Relaxed crystal structures

MnCoGe (Ima2), relaxed in r2SCAN:
{"group": "Ima2", "cell": {"a": 6.786, "b": 10.843, "c": 6.337}, "sites": [["Mn", "4b", 0.25, 0.0077, 0], ["Mn", "4b", 0.25, 0.2162, 0.372], ["Mn", "4b", 0.25, 0.6903, 0.8963], ["Co", "4a", 0, 0, 0.3398], ["Co", "8c", 0.0357, 0.6268, 0.2228], ["Ge", "4b", 0.25, 0.0265, 0.6015], ["Ge", "8c", 0.0086, 0.6686, 0.5903]]}

MnFeAs (P4/nmm), relaxed in r2SCAN:
{"group": "P4/nmm", "origin": 2, "cell": {"a": 3.693, "c": 6.435}, "sites": [["Mn", "2c", 0.25, 0.25, 0.3435], ["Fe", "2a", 0.75, 0.25, 0], ["As", "2c", 0.25, 0.25, 0.7325]]}

Mn2FeNiGe2 (P21/m), relaxed in r2SCAN:
{"group": "P2_1/m", "cell": {"a": 6.151, "b": 3.595, "c": 7.245, "beta": 87.84}, "sites": [["Mn", "2e", 0.0522, 0.25, 0.6755], ["Mn", "2e", 0.5404, 0.25, 0.8327], ["Ni", "2e", 0.1374, 0.25, 0.0584], ["Fe", "2e", 0.6308, 0.25, 0.4481], ["Ge", "2e", 0.2456, 0.25, 0.3591], ["Ge", "2e", 0.755, 0.25, 0.1289]]}

Mn2Co2GeSi (P21/m), relaxed in r2SCAN:
{"group": "P2_1/m", "cell": {"a": 5.839, "b": 3.754, "c": 6.836, "beta": 89.48}, "sites": [["Mn", "2e", 0.0209, 0.25, 0.6952], ["Mn", "2e", 0.5123, 0.25, 0.8159], ["Co", "2e", 0.1594, 0.25, 0.0525], ["Co", "2e", 0.6634, 0.25, 0.4347], ["Ge", "2e", 0.2709, 0.25, 0.3782], ["Si", "2e", 0.7765, 0.25, 0.1187]]}

Mn2Co2GeSi (P1), relaxed in r2SCAN:
{"group": "P1", "cell": {"a": 6.618, "b": 7.052, "c": 6.268, "alpha": 116.42, "beta": 90.01, "gamma": 62.06}, "sites": [["Mn", "1a", 0.0508, 0.4043, 0.5771], ["Mn", "1a", 0.25, 0.008, 0], ["Mn", "1a", 0.4446, 0.605, 0.2003], ["Mn", "1a", 0.5646, 0.365, 0.5767], ["Mn", "1a", 0.7585, 0.9749, 0.9834], ["Mn", "1a", 0.9733, 0.5628, 0.1689], ["Co", "1a", 0.0065, 0.9866, 0.3386], ["Co", "1a", 0.1624, 0.7317, 0.5807], ["Co", "1a", 0.411, 0.2357, 0.8441], ["Co", "1a", 0.5013, 0.9931, 0.3393], ["Co", "1a", 0.5994, 0.7398, 0.5889], ["Co", "1a", 0.8526, 0.2327, 0.8353], ["Ge", "1a", 0.1813, 0.6518, 0.9149], ["Ge", "1a", 0.6695, 0.6473, 0.9155], ["Ge", "1a", 0.8279, 0.3232, 0.2516], ["Si", "1a", 0.2344, 0.0291, 0.6172], ["Si", "1a", 0.349, 0.3234, 0.2527], ["Si", "1a", 0.7759, 0.9451, 0.5743]]}

Mn2Co2GeSi (P4mm), relaxed in r2SCAN:
{"group": "P4mm", "cell": {"a": 3.68, "c": 5.855}, "sites": [["Co", "2c", 0.5, 0, 0], ["Mn", "1a", 0, 0, 0.334], ["Si", "1a", 0, 0, 0.7748], ["Mn", "1b", 0.5, 0.5, 0.6871], ["Ge", "1b", 0.5, 0.5, 0.2496]]}
